Relaxed structures from a DFT study of the reaction PH3(g) + H* → PH2* + H2(g) (exchange with a surface group; the two bonds swap partners) at a surface Si atom on H-covered Si(001)-2×1, strained by +1.5% in its plane

They can include metastable forms and reference structures, such as a clean host or a free molecule. Learned potentials proposed many of the starting structures, and made any amorphous part.

A slab (H51PSi112), relaxed in r2SCAN+rVV10 with the first 64 atoms held:
164
Lattice="15.6054 0 0 0 15.6054 0 0 0 27.5" pbc="T T F"
H 1.951 0.807 6
H 5.852 0.807 6
H 9.753 0.807 6
H 13.655 0.807 6
H 1.951 3.094 6
H 5.852 3.094 6
H 9.753 3.094 6
H 13.655 3.094 6
H 1.951 4.708 6
H 5.852 4.708 6
H 9.753 4.708 6
H 13.655 4.708 6
H 1.951 6.996 6
H 5.852 6.996 6
H 9.753 6.996 6
H 13.655 6.996 6
H 1.951 8.61 6
H 5.852 8.61 6
H 9.753 8.61 6
H 13.655 8.61 6
H 1.951 10.897 6
H 5.852 10.897 6
H 9.753 10.897 6
H 13.655 10.897 6
H 1.951 12.511 6
H 5.852 12.511 6
H 9.753 12.511 6
H 13.655 12.511 6
H 1.951 14.798 6
H 5.852 14.798 6
H 9.753 14.798 6
H 13.655 14.798 6
Si 1.951 1.951 6.955
Si 5.852 1.951 6.955
Si 9.753 1.951 6.955
Si 13.655 1.951 6.955
Si 1.951 5.852 6.955
Si 5.852 5.852 6.955
Si 9.753 5.852 6.955
Si 13.655 5.852 6.955
Si 1.951 9.753 6.955
Si 5.852 9.753 6.955
Si 9.753 9.753 6.955
Si 13.655 9.753 6.955
Si 1.951 13.655 6.955
Si 5.852 13.655 6.955
Si 9.753 13.655 6.955
Si 13.655 13.655 6.955
Si 0 1.951 8.3
Si 3.901 1.951 8.3
Si 7.803 1.951 8.3
Si 11.704 1.951 8.3
Si 0 5.852 8.3
Si 3.901 5.852 8.3
Si 7.803 5.852 8.3
Si 11.704 5.852 8.3
Si 0 9.753 8.3
Si 3.901 9.753 8.3
Si 7.803 9.753 8.3
Si 11.704 9.753 8.3
Si 0 13.655 8.3
Si 3.901 13.655 8.3
Si 7.803 13.655 8.3
Si 11.704 13.655 8.3
Si 3.935 0 9.642
Si 7.769 0 9.642
Si 11.736 0.001 9.64
Si 15.573 0.001 9.64
Si 3.935 3.901 9.642
Si 7.769 3.901 9.642
Si 11.737 3.901 9.641
Si 15.573 3.901 9.641
Si 3.936 7.803 9.644
Si 7.768 7.804 9.644
Si 11.735 7.803 9.642
Si 15.574 7.803 9.642
Si 3.935 11.703 9.644
Si 7.768 11.703 9.644
Si 11.735 11.703 9.642
Si 15.574 11.703 9.642
Si 1.951 0 10.895
Si 9.753 0.001 10.894
Si 1.951 3.901 10.895
Si 9.754 3.9 10.894
Si 1.952 7.805 10.898
Si 9.752 7.805 10.898
Si 1.952 11.701 10.899
Si 9.752 11.701 10.899
Si 5.852 -0.002 11.076
Si 13.655 0.003 11.067
Si 5.852 3.902 11.075
Si 13.655 3.9 11.07
Si 5.852 7.808 11.081
Si 13.655 7.8 11.068
Si 5.852 11.7 11.08
Si 13.655 11.704 11.069
Si 1.951 1.951 12.192
Si 9.753 1.95 12.192
Si 1.95 5.852 12.191
Si 9.755 5.851 12.19
Si 1.957 9.752 12.201
Si 9.746 9.752 12.201
Si 1.95 13.655 12.191
Si 9.754 13.656 12.19
Si 5.852 1.951 12.465
Si 13.655 1.951 12.461
Si 13.655 5.85 12.458
Si 5.852 5.854 12.465
Si 5.851 9.755 12.483
Si 13.655 9.75 12.454
Si 5.852 13.652 12.468
Si 13.654 13.66 12.453
Si 0.118 1.951 13.679
Si 3.781 1.951 13.682
Si 7.923 1.951 13.682
Si 11.586 1.951 13.679
Si 0.116 5.85 13.676
Si 11.588 5.849 13.676
Si 3.779 5.852 13.68
Si 7.925 5.851 13.678
Si 0.113 9.75 13.673
Si 3.782 9.754 13.705
Si 7.921 9.754 13.706
Si 11.591 9.75 13.673
Si 0.113 13.66 13.672
Si 3.778 13.656 13.683
Si 7.925 13.656 13.682
Si 11.59 13.66 13.672
Si 0.739 0 14.876
Si 3.154 0.001 14.879
Si 8.55 0.001 14.878
Si 10.964 0 14.876
Si 0.741 3.901 14.876
Si 3.156 3.902 14.878
Si 8.548 3.902 14.877
Si 10.963 3.901 14.876
Si 0.733 7.801 14.874
Si 3.146 7.796 14.883
Si 8.559 7.794 14.88
Si 10.972 7.8 14.873
Si 0.719 11.706 14.866
Si 3.129 11.711 14.877
Si 8.574 11.711 14.876
Si 10.983 11.706 14.865
H 3.667 0 16.282
H 8.037 0 16.281
H 11.48 -0.001 16.278
H 0.226 3.902 16.278
H 3.669 3.903 16.28
H 8.035 3.903 16.28
H 11.478 3.903 16.278
H 0.217 7.8 16.275
H 3.641 7.768 16.291
H 8.064 7.763 16.288
H 11.488 7.798 16.275
H 0.208 11.708 16.269
H 3.59 11.743 16.297
H 8.115 11.744 16.296
H 11.492 11.708 16.27
H 0.224 15.604 16.278
P 5.87 10.095 17.021
H 5.845 11.416 17.532
H 6.963 9.702 17.835
H 4.888 9.623 17.93

A slab (H51PSi112), relaxed in r2SCAN+rVV10 with the first 64 atoms held:
164
Lattice="15.6054 0 0 0 15.6054 0 0 0 27.5" pbc="T T F"
H 1.951 0.807 6
H 5.852 0.807 6
H 9.753 0.807 6
H 13.655 0.807 6
H 1.951 3.094 6
H 5.852 3.094 6
H 9.753 3.094 6
H 13.655 3.094 6
H 1.951 4.708 6
H 5.852 4.708 6
H 9.753 4.708 6
H 13.655 4.708 6
H 1.951 6.996 6
H 5.852 6.996 6
H 9.753 6.996 6
H 13.655 6.996 6
H 1.951 8.61 6
H 5.852 8.61 6
H 9.753 8.61 6
H 13.655 8.61 6
H 1.951 10.897 6
H 5.852 10.897 6
H 9.753 10.897 6
H 13.655 10.897 6
H 1.951 12.511 6
H 5.852 12.511 6
H 9.753 12.511 6
H 13.655 12.511 6
H 1.951 14.798 6
H 5.852 14.798 6
H 9.753 14.798 6
H 13.655 14.798 6
Si 1.951 1.951 6.955
Si 5.852 1.951 6.955
Si 9.753 1.951 6.955
Si 13.655 1.951 6.955
Si 1.951 5.852 6.955
Si 5.852 5.852 6.955
Si 9.753 5.852 6.955
Si 13.655 5.852 6.955
Si 1.951 9.753 6.955
Si 5.852 9.753 6.955
Si 9.753 9.753 6.955
Si 13.655 9.753 6.955
Si 1.951 13.655 6.955
Si 5.852 13.655 6.955
Si 9.753 13.655 6.955
Si 13.655 13.655 6.955
Si 0 1.951 8.3
Si 3.901 1.951 8.3
Si 7.803 1.951 8.3
Si 11.704 1.951 8.3
Si 0 5.852 8.3
Si 3.901 5.852 8.3
Si 7.803 5.852 8.3
Si 11.704 5.852 8.3
Si 0 9.753 8.3
Si 3.901 9.753 8.3
Si 7.803 9.753 8.3
Si 11.704 9.753 8.3
Si 0 13.655 8.3
Si 3.901 13.655 8.3
Si 7.803 13.655 8.3
Si 11.704 13.655 8.3
Si 3.934 0 9.641
Si 7.769 0.001 9.641
Si 11.738 0.001 9.64
Si 15.573 0 9.642
Si 3.934 3.901 9.641
Si 7.769 3.901 9.641
Si 11.738 3.901 9.64
Si 15.573 3.901 9.642
Si 3.935 7.804 9.643
Si 7.771 7.804 9.644
Si 11.736 7.804 9.644
Si 15.571 7.804 9.643
Si 3.935 11.703 9.643
Si 7.771 11.703 9.644
Si 11.736 11.703 9.644
Si 15.571 11.703 9.643
Si 1.951 0 10.896
Si 9.754 0.002 10.891
Si 1.951 3.901 10.896
Si 9.754 3.899 10.891
Si 1.95 7.803 10.896
Si 9.753 7.807 10.901
Si 1.95 11.704 10.896
Si 9.753 11.7 10.901
Si 5.851 0.001 11.071
Si 13.656 0 11.072
Si 5.851 3.901 11.071
Si 13.656 3.901 11.072
Si 5.853 7.805 11.076
Si 13.653 7.804 11.076
Si 5.853 11.702 11.076
Si 13.653 11.702 11.076
Si 1.951 1.951 12.193
Si 9.754 1.951 12.191
Si 9.755 5.849 12.185
Si 1.951 5.852 12.193
Si 1.95 9.753 12.194
Si 9.751 9.753 12.212
Si 1.951 13.655 12.193
Si 9.755 13.658 12.185
Si 5.852 1.951 12.462
Si 13.655 1.951 12.463
Si 5.851 5.851 12.46
Si 13.655 5.851 12.462
Si 5.856 9.753 12.472
Si 13.649 9.753 12.472
Si 5.851 13.656 12.46
Si 13.655 13.656 12.462
Si 0.119 1.951 13.681
Si 3.782 1.951 13.68
Si 7.922 1.951 13.679
Si 11.584 1.951 13.679
Si 7.924 5.848 13.669
Si 0.119 5.852 13.681
Si 3.783 5.852 13.68
Si 11.584 5.851 13.674
Si 0.118 9.753 13.683
Si 3.782 9.753 13.682
Si 7.92 9.753 13.707
Si 11.582 9.753 13.704
Si 0.119 13.655 13.681
Si 3.783 13.655 13.68
Si 7.923 13.658 13.668
Si 11.584 13.655 13.674
Si 0.743 0 14.878
Si 3.158 0 14.878
Si 8.546 -0.001 14.872
Si 10.961 -0.001 14.873
Si 0.743 3.901 14.878
Si 3.158 3.901 14.878
Si 8.546 3.903 14.872
Si 10.961 3.902 14.873
Si 0.743 7.802 14.879
Si 3.158 7.802 14.878
Si 8.546 7.785 14.884
Si 10.962 7.79 14.889
Si 0.743 11.705 14.879
Si 3.158 11.705 14.878
Si 8.545 11.722 14.884
Si 10.961 11.716 14.89
H 0.23 0 16.28
H 3.672 0 16.28
H 0.23 3.901 16.28
H 3.672 3.902 16.28
H 8.032 3.908 16.275
H 11.474 3.904 16.276
H 8.006 7.729 16.275
H 0.23 7.801 16.281
H 3.672 7.802 16.281
H 11.493 7.754 16.283
H 0.23 11.705 16.282
H 3.672 11.705 16.281
H 8.004 11.778 16.275
H 11.493 11.753 16.284
H 8.031 15.599 16.275
H 11.473 15.602 16.276
P 9.444 9.741 17.97
H 8.063 9.751 18.288
H 9.735 8.679 18.864
H 9.761 10.752 18.915

A slab (H51PSi112), relaxed in r2SCAN+rVV10 with the first 64 atoms held:
164
Lattice="15.6054 0 0 0 15.6054 0 0 0 27.5" pbc="T T F"
H 1.951 0.807 6
H 5.852 0.807 6
H 9.753 0.807 6
H 13.655 0.807 6
H 1.951 3.094 6
H 5.852 3.094 6
H 9.753 3.094 6
H 13.655 3.094 6
H 1.951 4.708 6
H 5.852 4.708 6
H 9.753 4.708 6
H 13.655 4.708 6
H 1.951 6.996 6
H 5.852 6.996 6
H 9.753 6.996 6
H 13.655 6.996 6
H 1.951 8.61 6
H 5.852 8.61 6
H 9.753 8.61 6
H 13.655 8.61 6
H 1.951 10.897 6
H 5.852 10.897 6
H 9.753 10.897 6
H 13.655 10.897 6
H 1.951 12.511 6
H 5.852 12.511 6
H 9.753 12.511 6
H 13.655 12.511 6
H 1.951 14.798 6
H 5.852 14.798 6
H 9.753 14.798 6
H 13.655 14.798 6
Si 1.951 1.951 6.955
Si 5.852 1.951 6.955
Si 9.753 1.951 6.955
Si 13.655 1.951 6.955
Si 1.951 5.852 6.955
Si 5.852 5.852 6.955
Si 9.753 5.852 6.955
Si 13.655 5.852 6.955
Si 1.951 9.753 6.955
Si 5.852 9.753 6.955
Si 9.753 9.753 6.955
Si 13.655 9.753 6.955
Si 1.951 13.655 6.955
Si 5.852 13.655 6.955
Si 9.753 13.655 6.955
Si 13.655 13.655 6.955
Si 0 1.951 8.3
Si 3.901 1.951 8.3
Si 7.803 1.951 8.3
Si 11.704 1.951 8.3
Si 0 5.852 8.3
Si 3.901 5.852 8.3
Si 7.803 5.852 8.3
Si 11.704 5.852 8.3
Si 0 9.753 8.3
Si 3.901 9.753 8.3
Si 7.803 9.753 8.3
Si 11.704 9.753 8.3
Si 0 13.655 8.3
Si 3.901 13.655 8.3
Si 7.803 13.655 8.3
Si 11.704 13.655 8.3
Si 3.934 0 9.642
Si 7.769 0 9.642
Si 11.738 0 9.642
Si 15.572 0 9.642
Si 3.934 3.901 9.642
Si 7.769 3.901 9.642
Si 11.738 3.901 9.642
Si 15.573 3.901 9.642
Si 3.934 7.803 9.643
Si 7.77 7.803 9.643
Si 11.737 7.803 9.643
Si 15.572 7.803 9.643
Si 3.935 11.704 9.643
Si 7.77 11.704 9.643
Si 11.737 11.704 9.643
Si 15.572 11.704 9.643
Si 1.951 0 10.897
Si 9.754 0.001 10.895
Si 1.951 3.901 10.897
Si 9.753 3.9 10.894
Si 1.951 7.803 10.897
Si 9.753 7.804 10.898
Si 1.951 11.704 10.897
Si 9.753 11.703 10.898
Si 5.851 0.001 11.073
Si 13.655 0 11.074
Si 5.852 3.901 11.073
Si 13.655 3.901 11.073
Si 5.852 7.803 11.074
Si 13.654 7.803 11.075
Si 5.852 11.703 11.074
Si 13.654 11.704 11.074
Si 1.951 1.951 12.194
Si 9.753 1.951 12.193
Si 1.951 5.852 12.194
Si 9.754 5.851 12.19
Si 1.95 9.753 12.194
Si 9.752 9.754 12.199
Si 1.951 13.655 12.194
Si 9.754 13.656 12.19
Si 5.852 1.951 12.464
Si 13.655 1.951 12.464
Si 5.852 5.852 12.463
Si 13.655 5.852 12.463
Si 5.853 9.753 12.467
Si 13.653 9.754 12.466
Si 5.851 13.655 12.462
Si 13.655 13.655 12.464
Si 0.119 1.951 13.682
Si 3.782 1.951 13.682
Si 7.922 1.951 13.681
Si 11.584 1.951 13.682
Si 7.923 5.85 13.678
Si 0.119 5.852 13.682
Si 3.782 5.852 13.682
Si 11.584 5.85 13.678
Si 0.119 9.753 13.682
Si 3.782 9.753 13.682
Si 7.921 9.754 13.69
Si 11.584 9.753 13.688
Si 0.119 13.655 13.682
Si 3.782 13.655 13.682
Si 7.922 13.657 13.676
Si 11.584 13.656 13.679
Si 0.743 0 14.879
Si 3.158 0 14.879
Si 8.545 0 14.877
Si 10.96 0 14.878
Si 0.743 3.901 14.879
Si 3.158 3.901 14.879
Si 8.546 3.902 14.879
Si 10.961 3.902 14.879
Si 0.743 7.803 14.88
Si 3.158 7.803 14.879
Si 8.547 7.797 14.878
Si 10.964 7.797 14.881
Si 0.743 11.704 14.879
Si 3.158 11.704 14.879
Si 8.543 11.711 14.88
Si 10.96 11.708 14.881
H 0.23 0 16.281
H 3.672 0 16.281
H 11.474 -0.001 16.281
H 0.23 3.901 16.281
H 3.672 3.902 16.281
H 8.031 3.903 16.28
H 11.475 3.903 16.28
H 0.229 7.802 16.282
H 3.672 7.803 16.282
H 8.025 7.78 16.278
H 11.485 7.787 16.279
H 0.229 11.704 16.282
H 3.671 11.705 16.282
H 8.023 11.728 16.279
H 11.478 11.718 16.282
H 8.031 15.602 16.279
H 9.787 9.856 17.319
H 8.073 9.675 18.439
P 9.432 9.288 18.571
H 9.772 10.47 19.282

A slab (H49PSi112), relaxed in r2SCAN+rVV10 with the first 64 atoms held:
162
Lattice="15.6054 0 0 0 15.6054 0 0 0 27.5" pbc="T T F"
H 1.951 0.807 6
H 5.852 0.807 6
H 9.753 0.807 6
H 13.655 0.807 6
H 1.951 3.094 6
H 5.852 3.094 6
H 9.753 3.094 6
H 13.655 3.094 6
H 1.951 4.708 6
H 5.852 4.708 6
H 9.753 4.708 6
H 13.655 4.708 6
H 1.951 6.996 6
H 5.852 6.996 6
H 9.753 6.996 6
H 13.655 6.996 6
H 1.951 8.61 6
H 5.852 8.61 6
H 9.753 8.61 6
H 13.655 8.61 6
H 1.951 10.897 6
H 5.852 10.897 6
H 9.753 10.897 6
H 13.655 10.897 6
H 1.951 12.511 6
H 5.852 12.511 6
H 9.753 12.511 6
H 13.655 12.511 6
H 1.951 14.798 6
H 5.852 14.798 6
H 9.753 14.798 6
H 13.655 14.798 6
Si 1.951 1.951 6.955
Si 5.852 1.951 6.955
Si 9.753 1.951 6.955
Si 13.655 1.951 6.955
Si 1.951 5.852 6.955
Si 5.852 5.852 6.955
Si 9.753 5.852 6.955
Si 13.655 5.852 6.955
Si 1.951 9.753 6.955
Si 5.852 9.753 6.955
Si 9.753 9.753 6.955
Si 13.655 9.753 6.955
Si 1.951 13.655 6.955
Si 5.852 13.655 6.955
Si 9.753 13.655 6.955
Si 13.655 13.655 6.955
Si 0 1.951 8.3
Si 3.901 1.951 8.3
Si 7.803 1.951 8.3
Si 11.704 1.951 8.3
Si 0 5.852 8.3
Si 3.901 5.852 8.3
Si 7.803 5.852 8.3
Si 11.704 5.852 8.3
Si 0 9.753 8.3
Si 3.901 9.753 8.3
Si 7.803 9.753 8.3
Si 11.704 9.753 8.3
Si 0 13.655 8.3
Si 3.901 13.655 8.3
Si 7.803 13.655 8.3
Si 11.704 13.655 8.3
Si 3.934 0 9.642
Si 7.77 0 9.643
Si 11.737 0.001 9.642
Si 15.572 0 9.643
Si 3.935 3.902 9.64
Si 7.77 3.901 9.642
Si 11.737 3.901 9.641
Si 15.572 3.902 9.643
Si 3.933 7.803 9.643
Si 7.769 7.802 9.643
Si 11.737 7.803 9.642
Si 15.572 7.804 9.643
Si 3.936 11.703 9.642
Si 7.77 11.704 9.643
Si 11.738 11.705 9.642
Si 15.573 11.704 9.643
Si 1.951 -0.001 10.897
Si 9.753 0 10.897
Si 1.951 3.903 10.897
Si 9.755 3.9 10.894
Si 1.95 7.803 10.895
Si 9.753 7.802 10.894
Si 1.951 11.705 10.896
Si 9.754 11.705 10.895
Si 5.852 0 11.074
Si 13.654 0.001 11.074
Si 5.852 3.9 11.072
Si 13.654 3.902 11.075
Si 5.851 7.802 11.074
Si 13.654 7.804 11.075
Si 5.853 11.704 11.074
Si 13.655 11.706 11.074
Si 1.951 1.951 12.192
Si 9.753 1.952 12.194
Si 1.951 5.853 12.194
Si 9.755 5.852 12.188
Si 1.95 9.753 12.193
Si 9.755 9.753 12.19
Si 1.95 13.654 12.194
Si 9.754 13.654 12.194
Si 5.851 1.951 12.463
Si 13.655 1.951 12.464
Si 5.851 5.85 12.462
Si 13.652 5.852 12.465
Si 5.852 9.752 12.464
Si 13.654 9.755 12.464
Si 5.852 13.654 12.463
Si 13.654 13.655 12.464
Si 7.921 1.95 13.681
Si 0.119 1.95 13.68
Si 3.781 1.951 13.681
Si 11.583 1.952 13.682
Si 0.119 5.852 13.681
Si 3.782 5.853 13.682
Si 7.922 5.852 13.671
Si 11.583 5.854 13.682
Si 0.118 9.755 13.68
Si 3.783 9.754 13.682
Si 7.924 9.752 13.677
Si 11.582 9.756 13.682
Si 0.12 13.655 13.681
Si 3.782 13.654 13.681
Si 7.921 13.651 13.682
Si 11.584 13.653 13.681
Si 0.743 0 14.879
Si 3.158 0 14.878
Si 10.96 0 14.878
Si 0.743 3.902 14.879
Si 3.158 3.902 14.88
Si 8.544 3.904 14.874
Si 10.959 3.903 14.878
Si 0.741 7.804 14.877
Si 3.156 7.804 14.879
Si 8.535 7.8 14.882
Si 10.951 7.805 14.876
Si 0.744 11.704 14.879
Si 3.159 11.704 14.88
Si 8.544 11.703 14.881
Si 10.959 11.703 14.881
Si 8.545 15.603 14.878
H 0.231 0.001 16.282
H 3.672 -0.001 16.28
H 11.474 0.003 16.28
H 0.231 3.903 16.282
H 3.675 3.903 16.282
H 8.029 3.905 16.277
H 11.469 3.904 16.282
H 0.232 7.803 16.281
H 3.665 7.803 16.283
H 11.454 7.804 16.283
H 0.231 11.704 16.282
H 3.674 11.704 16.281
H 8.026 11.705 16.281
H 11.475 11.702 16.282
H 8.031 15.603 16.28
H 6.447 7.628 16.683
P 7.793 7.943 17.025
H 8.114 6.596 17.351
